Relaxed structures from a DFT study of these cases:
- (ethylcyclopentadienyl)(pyrrolyl)ruthenium adsorbed on amorphous SiO2 with 4.1 OH per nm²
- the reaction O-H* + Ru(EtCp)(NC4H4) → O-Ru(EtCp)* + pyrrole (Ru(EtCp)(NC4H4) = (ethylcyclopentadienyl)(pyrrolyl)ruthenium) on amorphous SiO2 with 4.1 OH per nm²
- the reaction O-H* + Ru(EtCp)(NC4H4) → O-Ru(NC4H4)* + EtCpH (Ru(EtCp)(NC4H4) = (ethylcyclopentadienyl)(pyrrolyl)ruthenium) on amorphous SiO2 with 4.1 OH per nm²

They can include metastable forms and reference structures, such as a clean host or a free molecule. Learned potentials proposed many of the starting structures, and made any amorphous part.

A slab (C4H15NO60RuSi29), relaxed in r2SCAN+rVV10 with the first 34 atoms held:
110
Lattice="12.0481 0 0 -0.1842 12.0409 0 0 0 32.5" pbc="T T F"
H 6.495 8.504 6
H 1.397 2.37 6.221
H 5.891 4.253 6.189
H 11.44 11.547 6.236
O 0.269 11.59 6.618
O 0.771 2.226 6.933
O 8.161 3.645 7.092
H 10.634 4.226 7.212
Si 6.606 3.958 7.436
Si 6.571 8.685 7.449
Si 0.771 0.764 7.654
O 7.192 10.182 7.744
H 2.94 4.14 7.884
Si 9.444 3.98 8.027
O 5.941 2.668 8.148
O 7.549 7.546 8.092
O 5.076 8.57 8.086
O 2.237 0.405 8.21
O 6.488 5.182 8.481
O 9.145 0.083 8.704
O 11.695 0.874 8.784
O 9.067 5.368 8.81
O 3.884 10.753 8.875
O 9.703 2.679 8.951
Si 7.654 6.183 8.968
Si 7.948 10.878 9
Si 3.326 0.06 9.346
Si 10.2 1.178 9.301
Si 4.285 9.267 9.312
O 8.806 9.659 9.647
O 2.968 8.441 9.835
O 6.863 11.426 10.101
O 5.329 9.28 10.562
O 2.308 11.819 10.685
Si 3.014 4.297 9.33
O 3.012 5.893 9.46
O 4.471 1.164 9.661
Si 5.363 2.517 9.667
O 4.384 3.749 9.987
O 1.809 3.589 10.154
O 7.315 6.424 10.532
Si 2.849 7.02 10.575
O 6.526 2.624 10.809
O 10.341 1.092 10.903
Si 9.196 9.469 11.216
O 1.409 6.784 11.28
O 11.731 3.271 11.543
O 10.681 9.991 11.504
O 4.137 7.03 11.576
Si 1.3 3.312 11.67
O 8.995 7.958 11.716
Si 7.107 11.491 11.7
O 9.042 3.183 11.759
Si 10.451 2.366 11.907
Si 4.963 8.4 11.912
Si 7.61 2.444 12.002
Si 7.654 7.074 11.967
Si 2.004 0.281 12.14
O 7.947 0.866 12.056
O 8.181 10.365 12.106
O 1.949 1.914 12.22
O 0.324 11.79 12.366
O 6.409 7.996 12.498
O 1.69 4.572 12.643
O 5.853 11.306 12.706
Si 1.171 6.122 12.751
Si 11.431 10.57 12.812
O 3.978 9.256 12.861
O 7.933 6.02 13.149
O 11.71 6.158 13.341
O 2.752 11.613 13.268
O 10.708 1.834 13.402
O 0.247 9.324 13.361
O 7.148 2.786 13.52
O 1.968 7.173 13.716
O 10.364 11.217 13.879
Si 3.358 10.269 13.96
Si 1.166 8.443 14.375
H 7.972 10.339 14.398
Si 5.94 11.277 14.351
Si 10.314 0.687 14.467
Si 8.262 6.379 14.719
O 9.695 7.159 14.732
O 8.762 0.96 14.831
Si 7.393 1.853 14.847
O 6.22 0.741 14.901
Si 11.195 6.576 14.856
O 2.284 9.487 14.894
O 7.126 10.282 14.859
O 4.561 10.699 14.941
H 6.989 8.203 15.138
O 7.113 7.28 15.397
O 0.139 7.756 15.421
O 8.524 5.043 15.582
O 11.262 0.789 15.775
H 7.898 4.311 15.768
O 11.253 5.301 15.847
H 10.362 4.937 15.99
H 11.453 1.666 16.116
O 7.323 2.801 16.146
H 7.734 11.387 17.282
H 5.08 12.001 17.571
Ru 7.184 2.001 17.928
C 7.281 11.987 18.057
C 6.079 0.261 18.212
C 8.134 0.618 19.141
H 9.189 0.619 19.37
C 5.997 1.093 19.384
H 5.115 1.537 19.82
N 7.237 1.296 19.948

A slab (C4H15NO60RuSi29), relaxed in r2SCAN+rVV10 with the first 34 atoms held:
110
Lattice="12.0481 0 0 -0.1842 12.0409 0 0 0 32.5" pbc="T T F"
H 6.495 8.504 6
H 1.397 2.37 6.221
H 5.891 4.253 6.189
H 11.44 11.547 6.236
O 0.269 11.59 6.618
O 0.771 2.226 6.933
O 8.161 3.645 7.092
H 10.634 4.226 7.212
Si 6.606 3.958 7.436
Si 6.571 8.685 7.449
Si 0.771 0.764 7.654
O 7.192 10.182 7.744
H 2.94 4.14 7.884
Si 9.444 3.98 8.027
O 5.941 2.668 8.148
O 7.549 7.546 8.092
O 5.076 8.57 8.086
O 2.237 0.405 8.21
O 6.488 5.182 8.481
O 9.145 0.083 8.704
O 11.695 0.874 8.784
O 9.067 5.368 8.81
O 3.884 10.753 8.875
O 9.703 2.679 8.951
Si 7.654 6.183 8.968
Si 7.948 10.878 9
Si 3.326 0.06 9.346
Si 10.2 1.178 9.301
Si 4.285 9.267 9.312
O 8.806 9.659 9.647
O 2.968 8.441 9.835
O 6.863 11.426 10.101
O 5.329 9.28 10.562
O 2.308 11.819 10.685
Si 3.019 4.297 9.331
O 3.015 5.893 9.471
O 4.469 1.166 9.66
Si 5.365 2.514 9.664
O 4.388 3.748 9.991
O 1.814 3.591 10.156
O 7.336 6.406 10.545
Si 2.842 7.024 10.58
O 6.541 2.621 10.784
O 10.377 1.101 10.899
Si 9.189 9.477 11.22
O 1.399 6.787 11.285
O 10.674 10.002 11.508
O 11.745 3.288 11.557
O 4.12 7.04 11.596
O 9.062 3.198 11.732
Si 1.311 3.316 11.673
O 9.005 7.961 11.721
Si 7.114 11.504 11.706
Si 10.464 2.374 11.904
Si 4.961 8.41 11.913
O 8.01 0.867 11.99
Si 7.638 2.435 11.964
Si 7.662 7.083 11.973
Si 2.008 0.285 12.139
O 8.159 10.353 12.104
O 1.963 1.92 12.222
O 0.33 11.793 12.364
O 6.404 7.991 12.479
O 1.713 4.577 12.645
O 5.869 11.403 12.738
Si 1.172 6.118 12.754
Si 11.432 10.579 12.813
O 3.996 9.277 12.868
O 7.937 6.087 13.216
O 2.758 11.627 13.267
O 10.703 1.848 13.403
O 11.705 6.127 13.352
O 0.242 9.324 13.362
O 7.154 2.765 13.463
O 1.956 7.174 13.722
O 10.383 11.229 13.886
H 4.39 3.325 14.02
Si 3.375 10.292 13.966
H 4.638 6.043 14.345
Si 1.172 8.46 14.378
Si 5.933 11.389 14.393
Si 10.303 0.698 14.465
O 8.734 0.921 14.781
Si 8.177 6.581 14.764
H 8.033 10.73 14.761
Si 7.421 1.918 14.859
Si 11.249 6.54 14.876
O 9.727 7.042 14.863
O 2.295 9.499 14.886
O 7.134 10.41 14.901
O 4.566 10.749 14.94
O 6.2 0.847 14.961
C 4.351 3.871 14.951
C 4.497 5.299 15.115
H 7.168 8.637 15.064
O 7.167 7.69 15.288
O 0.14 7.769 15.428
O 11.227 0.802 15.787
H 8.402 4.481 15.76
O 11.431 5.216 15.801
O 7.917 5.335 15.802
O 7.539 2.931 16.066
Ru 6.032 4.316 16.103
H 11.199 1.617 16.29
C 4.165 3.338 16.26
N 4.41 5.664 16.442
H 4.035 2.303 16.533
H 11.632 5.356 16.729
C 4.25 4.468 17.138
H 4.173 4.475 18.215

A slab (H12O60Si29), relaxed in r2SCAN+rVV10 with the first 34 atoms held:
101
Lattice="12.0481 0 0 -0.1842 12.0409 0 0 0 32.5" pbc="T T F"
H 6.495 8.504 6
H 1.397 2.37 6.221
H 5.891 4.253 6.189
H 11.44 11.547 6.236
O 0.269 11.59 6.618
O 0.771 2.226 6.933
O 8.161 3.645 7.092
H 10.634 4.226 7.212
Si 6.606 3.958 7.436
Si 6.571 8.685 7.449
Si 0.771 0.764 7.654
O 7.192 10.182 7.744
H 2.94 4.14 7.884
Si 9.444 3.98 8.027
O 5.941 2.668 8.148
O 7.549 7.546 8.092
O 5.076 8.57 8.086
O 2.237 0.405 8.21
O 6.488 5.182 8.481
O 9.145 0.083 8.704
O 11.695 0.874 8.784
O 9.067 5.368 8.81
O 3.884 10.753 8.875
O 9.703 2.679 8.951
Si 7.654 6.183 8.968
Si 7.948 10.878 9
Si 3.326 0.06 9.346
Si 10.2 1.178 9.301
Si 4.285 9.267 9.312
O 8.806 9.659 9.647
O 2.968 8.441 9.835
O 6.863 11.426 10.101
O 5.329 9.28 10.562
O 2.308 11.819 10.685
Si 3.014 4.297 9.331
O 3.008 5.892 9.466
O 4.471 1.166 9.661
Si 5.363 2.517 9.667
O 4.386 3.751 9.986
O 1.811 3.587 10.155
O 7.328 6.398 10.545
Si 2.844 7.022 10.578
O 6.531 2.633 10.802
O 10.361 1.095 10.9
Si 9.194 9.471 11.216
O 1.404 6.788 11.288
O 10.687 9.973 11.499
O 11.737 3.28 11.55
O 4.127 7.037 11.584
O 9.057 3.195 11.745
Si 1.304 3.312 11.672
O 8.994 7.956 11.713
Si 7.115 11.501 11.705
Si 10.46 2.367 11.905
Si 4.956 8.407 11.912
O 7.985 0.873 12.007
Si 7.629 2.444 11.981
Si 7.65 7.083 11.966
Si 2.006 0.28 12.139
O 8.177 10.364 12.102
O 1.947 1.913 12.22
O 0.33 11.777 12.355
O 6.405 8.002 12.48
O 1.699 4.572 12.644
O 5.874 11.378 12.74
Si 1.179 6.118 12.757
Si 11.448 10.549 12.802
O 3.989 9.275 12.862
O 7.918 6.09 13.221
O 0.268 9.303 13.347
O 2.753 11.621 13.269
O 10.708 1.829 13.4
O 11.715 6.147 13.356
O 7.179 2.773 13.502
O 1.981 7.162 13.723
O 10.393 11.192 13.873
Si 3.37 10.286 13.966
Si 1.188 8.44 14.376
Si 5.938 11.355 14.392
Si 10.331 0.662 14.452
Si 8.201 6.648 14.731
O 9.711 7.238 14.731
H 8.035 10.648 14.712
O 8.757 0.868 14.767
Si 7.453 1.86 14.842
Si 11.189 6.598 14.85
O 2.3 9.488 14.892
O 7.132 10.365 14.898
O 4.567 10.731 14.94
O 6.232 0.808 14.971
H 7.109 8.634 15.112
O 7.139 7.682 15.324
O 0.156 7.75 15.422
O 11.264 0.763 15.764
O 11.17 5.309 15.829
O 8.144 5.387 15.801
H 7.73 3.75 15.924
O 7.549 2.813 16.122
H 11.365 1.61 16.202
H 10.301 5.061 16.16
H 7.68 5.661 16.601

A slab (C7H20O60RuSi29), relaxed in r2SCAN+rVV10 with the first 34 atoms held:
117
Lattice="12.0481 0 0 -0.1842 12.0409 0 0 0 32.5" pbc="T T F"
H 6.495 8.504 6
H 1.397 2.37 6.221
H 5.891 4.253 6.189
H 11.44 11.547 6.236
O 0.269 11.59 6.618
O 0.771 2.226 6.933
O 8.161 3.645 7.092
H 10.634 4.226 7.212
Si 6.606 3.958 7.436
Si 6.571 8.685 7.449
Si 0.771 0.764 7.654
O 7.192 10.182 7.744
H 2.94 4.14 7.884
Si 9.444 3.98 8.027
O 5.941 2.668 8.148
O 7.549 7.546 8.092
O 5.076 8.57 8.086
O 2.237 0.405 8.21
O 6.488 5.182 8.481
O 9.145 0.083 8.704
O 11.695 0.874 8.784
O 9.067 5.368 8.81
O 3.884 10.753 8.875
O 9.703 2.679 8.951
Si 7.654 6.183 8.968
Si 7.948 10.878 9
Si 3.326 0.06 9.346
Si 10.2 1.178 9.301
Si 4.285 9.267 9.312
O 8.806 9.659 9.647
O 2.968 8.441 9.835
O 6.863 11.426 10.101
O 5.329 9.28 10.562
O 2.308 11.819 10.685
Si 3.02 4.295 9.329
O 3.023 5.891 9.453
O 4.47 1.164 9.66
Si 5.367 2.513 9.67
O 4.388 3.746 9.991
O 1.813 3.593 10.156
O 7.314 6.423 10.532
Si 2.849 7.018 10.566
O 6.525 2.608 10.817
O 10.338 1.089 10.902
Si 9.196 9.464 11.215
O 1.402 6.778 11.259
O 11.725 3.269 11.527
O 10.678 9.995 11.502
O 4.133 7.03 11.571
Si 1.291 3.313 11.666
O 8.996 7.952 11.715
Si 7.105 11.481 11.703
O 9.034 3.174 11.77
Si 10.448 2.363 11.908
Si 4.964 8.399 11.91
Si 7.606 2.429 12.017
Si 7.655 7.068 11.968
Si 2.003 0.284 12.139
O 7.951 0.851 12.07
O 8.176 10.352 12.104
O 1.952 1.92 12.223
O 0.323 11.796 12.362
O 6.404 7.982 12.5
O 1.671 4.576 12.642
Si 1.153 6.13 12.732
O 5.854 11.286 12.71
Si 11.417 10.586 12.811
O 3.973 9.251 12.857
O 7.937 6.007 13.143
O 11.694 6.171 13.325
O 2.754 11.621 13.269
O 10.726 1.839 13.399
O 0.231 9.34 13.366
O 7.132 2.765 13.53
H 4.091 4.359 13.727
O 1.952 7.187 13.69
H 4.496 6.06 13.916
O 10.351 11.238 13.871
Si 3.361 10.271 13.956
C 4.502 5.096 14.42
Si 1.155 8.455 14.365
H 7.993 10.295 14.45
Si 5.962 11.238 14.358
Si 10.335 0.707 14.483
H 5.539 4.823 14.623
Si 8.269 6.329 14.72
O 9.687 7.137 14.745
O 7.119 10.205 14.848
O 6.278 0.693 14.91
O 8.806 1.032 14.891
Si 7.399 1.859 14.882
H 3.845 2.283 14.939
Si 11.195 6.573 14.851
O 2.283 9.487 14.886
O 4.563 10.692 14.938
H 6.997 8.134 15.195
O 7.106 7.2 15.42
O 0.14 7.754 15.413
O 8.563 4.976 15.542
H 2.65 5.408 15.491
C 3.698 5.167 15.712
O 11.335 0.767 15.752
H 7.941 4.248 15.776
O 11.29 5.294 15.833
C 3.804 2.562 15.982
H 10.414 4.895 15.97
H 11.42 1.597 16.225
O 7.251 2.802 16.17
H 4.072 5.982 16.339
C 3.726 3.905 16.503
H 3.989 0.584 17.027
C 3.878 1.657 17.094
Ru 5.496 2.97 17.1
C 3.716 3.801 17.937
C 3.814 2.433 18.3
H 3.71 4.64 18.617
H 3.883 2.045 19.304

A slab (C7H20O60RuSi29), relaxed in r2SCAN+rVV10 with the first 34 atoms held:
117
Lattice="12.0481 0 0 -0.1842 12.0409 0 0 0 32.5" pbc="T T F"
H 6.495 8.504 6
H 1.397 2.37 6.221
H 5.891 4.253 6.189
H 11.44 11.547 6.236
O 0.269 11.59 6.618
O 0.771 2.226 6.933
O 8.161 3.645 7.092
H 10.634 4.226 7.212
Si 6.606 3.958 7.436
Si 6.571 8.685 7.449
Si 0.771 0.764 7.654
O 7.192 10.182 7.744
H 2.94 4.14 7.884
Si 9.444 3.98 8.027
O 5.941 2.668 8.148
O 7.549 7.546 8.092
O 5.076 8.57 8.086
O 2.237 0.405 8.21
O 6.488 5.182 8.481
O 9.145 0.083 8.704
O 11.695 0.874 8.784
O 9.067 5.368 8.81
O 3.884 10.753 8.875
O 9.703 2.679 8.951
Si 7.654 6.183 8.968
Si 7.948 10.878 9
Si 3.326 0.06 9.346
Si 10.2 1.178 9.301
Si 4.285 9.267 9.312
O 8.806 9.659 9.647
O 2.968 8.441 9.835
O 6.863 11.426 10.101
O 5.329 9.28 10.562
O 2.308 11.819 10.685
Si 3.029 4.299 9.329
O 3.03 5.894 9.46
O 4.469 1.164 9.66
Si 5.366 2.511 9.664
O 4.397 3.749 9.992
O 1.826 3.591 10.153
O 7.314 6.422 10.532
Si 2.849 7.021 10.573
O 6.543 2.6 10.787
O 10.363 1.095 10.9
Si 9.181 9.462 11.221
O 1.403 6.776 11.266
O 11.74 3.286 11.516
O 10.658 10.002 11.519
O 4.126 7.039 11.586
O 9.058 3.193 11.723
Si 1.304 3.318 11.662
O 8.993 7.949 11.719
Si 7.112 11.5 11.702
Si 10.465 2.379 11.891
Si 4.968 8.401 11.915
O 8.001 0.859 12.032
Si 7.64 2.433 11.967
Si 7.654 7.06 11.974
Si 1.995 0.283 12.136
O 8.147 10.341 12.109
O 1.949 1.92 12.223
O 0.314 11.798 12.361
O 6.408 7.984 12.501
O 1.687 4.576 12.643
Si 1.158 6.127 12.742
O 5.862 11.387 12.731
Si 11.406 10.594 12.822
O 4.003 9.274 12.871
O 7.926 5.998 13.147
O 11.699 6.153 13.332
O 2.739 11.618 13.27
O 10.723 1.868 13.391
O 0.216 9.351 13.389
O 7.163 2.773 13.47
O 1.95 7.191 13.698
H 3.915 4.686 13.82
O 10.34 11.264 13.874
Si 3.357 10.279 13.963
H 4.746 6.193 14.198
Si 1.145 8.452 14.376
Si 5.936 11.312 14.375
Si 10.339 0.738 14.477
H 5.553 4.645 14.47
C 4.595 5.165 14.526
H 7.985 10.395 14.455
H 2.866 2.691 14.714
Si 8.245 6.31 14.734
O 9.675 7.102 14.75
O 8.802 1.063 14.882
Si 7.433 1.94 14.855
Si 11.186 6.549 14.857
O 2.282 9.485 14.887
O 7.118 10.321 14.872
O 4.548 10.744 14.943
O 6.24 0.785 14.962
H 7.016 8.154 15.189
O 7.099 7.22 15.415
O 0.127 7.738 15.414
O 8.487 4.954 15.561
O 11.338 0.803 15.743
C 3.172 2.669 15.75
H 7.816 4.269 15.839
O 11.269 5.263 15.83
C 4.046 5.142 15.947
H 10.387 4.891 16.001
H 3.109 5.713 15.989
O 7.077 2.855 16.102
H 11.462 1.639 16.198
H 2.707 0.561 16.362
Ru 5.108 2.174 16.364
C 3.772 3.771 16.474
C 3.083 1.54 16.621
H 4.746 5.646 16.619
C 4.069 3.291 17.793
C 3.663 1.912 17.87
H 4.542 3.863 18.577
H 3.796 1.259 18.72

A slab (C11H25NO60RuSi29), relaxed in r2SCAN+rVV10 with the first 34 atoms held:
127
Lattice="12.0481 0 0 -0.1842 12.0409 0 0 0 32.5" pbc="T T F"
H 6.495 8.504 6
H 1.397 2.37 6.221
H 5.891 4.253 6.189
H 11.44 11.547 6.236
O 0.269 11.591 6.618
O 0.771 2.226 6.933
O 8.161 3.645 7.092
H 10.633 4.226 7.212
Si 6.606 3.958 7.436
Si 6.571 8.685 7.449
Si 0.771 0.764 7.654
O 7.192 10.182 7.744
H 2.94 4.14 7.884
Si 9.444 3.98 8.027
O 5.941 2.668 8.148
O 7.549 7.546 8.092
O 5.076 8.57 8.086
O 2.237 0.405 8.21
O 6.488 5.182 8.481
O 9.145 0.083 8.704
O 11.695 0.874 8.784
O 9.067 5.368 8.81
O 3.884 10.753 8.875
O 9.703 2.679 8.951
Si 7.654 6.183 8.968
Si 7.948 10.878 9.001
Si 3.326 0.06 9.347
Si 10.2 1.178 9.301
Si 4.285 9.267 9.312
O 8.806 9.659 9.647
O 2.968 8.441 9.835
O 6.863 11.426 10.101
O 5.329 9.28 10.562
O 2.308 11.819 10.685
Si 3.01 4.294 9.328
O 3.012 5.889 9.464
O 4.472 1.162 9.661
Si 5.363 2.515 9.668
O 4.376 3.742 9.99
O 1.792 3.586 10.133
O 7.32 6.421 10.536
Si 2.847 7.022 10.572
O 6.525 2.623 10.808
O 10.347 1.099 10.903
Si 9.191 9.472 11.216
O 1.399 6.803 11.268
O 10.675 10.004 11.497
O 11.719 3.281 11.551
O 4.13 7.032 11.58
Si 1.288 3.319 11.652
O 8.998 7.96 11.717
Si 7.104 11.493 11.705
O 9.034 3.181 11.788
Si 10.445 2.365 11.919
Si 4.964 8.399 11.911
O 7.963 0.863 12.037
Si 7.6 2.435 12.012
Si 7.659 7.074 11.969
Si 2.001 0.288 12.133
O 8.171 10.359 12.107
O 1.94 1.919 12.194
O 0.326 11.792 12.374
O 6.406 7.983 12.499
O 1.696 4.587 12.605
Si 1.176 6.13 12.735
O 5.863 11.333 12.733
O 3.979 9.271 12.847
Si 11.422 10.576 12.807
O 7.959 6.028 13.157
O 11.722 6.164 13.344
O 0.237 9.325 13.35
O 2.757 11.64 13.271
O 10.721 1.822 13.407
O 7.098 2.754 13.518
O 1.977 7.186 13.695
Si 3.368 10.286 13.949
O 10.367 11.215 13.888
Si 1.174 8.454 14.352
Si 5.951 11.276 14.384
Si 10.294 0.692 14.477
H 3.772 2.098 14.462
H 7.985 10.344 14.461
Si 8.299 6.38 14.722
O 8.743 0.971 14.81
O 9.725 7.171 14.755
Si 7.37 1.862 14.879
C 3.246 2.918 14.924
Si 11.223 6.582 14.864
O 2.285 9.501 14.872
O 7.115 10.246 14.865
O 4.559 10.696 14.943
O 6.223 0.726 14.969
H 1.09 2.23 15.083
H 4.82 4.492 15.225
H 6.993 8.165 15.179
C 1.865 2.961 15.26
C 3.795 4.169 15.323
O 7.129 7.237 15.416
O 0.166 7.773 15.421
O 8.5 4.999 15.561
O 11.204 0.903 15.797
N 1.544 4.181 15.839
H 9.429 4.865 15.843
O 11.202 5.305 15.843
H 0.041 4.801 15.946
C 2.725 4.911 15.89
H 7.63 3.681 16.076
H 11.67 0.157 16.178
O 7.257 2.779 16.18
H 1.837 0.073 16.267
H 2.733 5.918 16.276
Ru 2.996 3.127 17.089
H 0.787 10.812 17.132
C 1.583 11.56 17.207
H 2.514 11.003 17.318
H 4.411 0.664 17.567
C 3.94 1.475 18.103
H 0.549 0.945 18.289
H 5.612 2.945 18.28
C 1.529 0.466 18.377
C 2.567 1.535 18.512
C 4.583 2.693 18.485
C 2.376 2.805 19.146
C 3.614 3.514 19.139
H 1.317 11.926 19.307
H 1.439 3.167 19.544
H 3.784 4.502 19.54
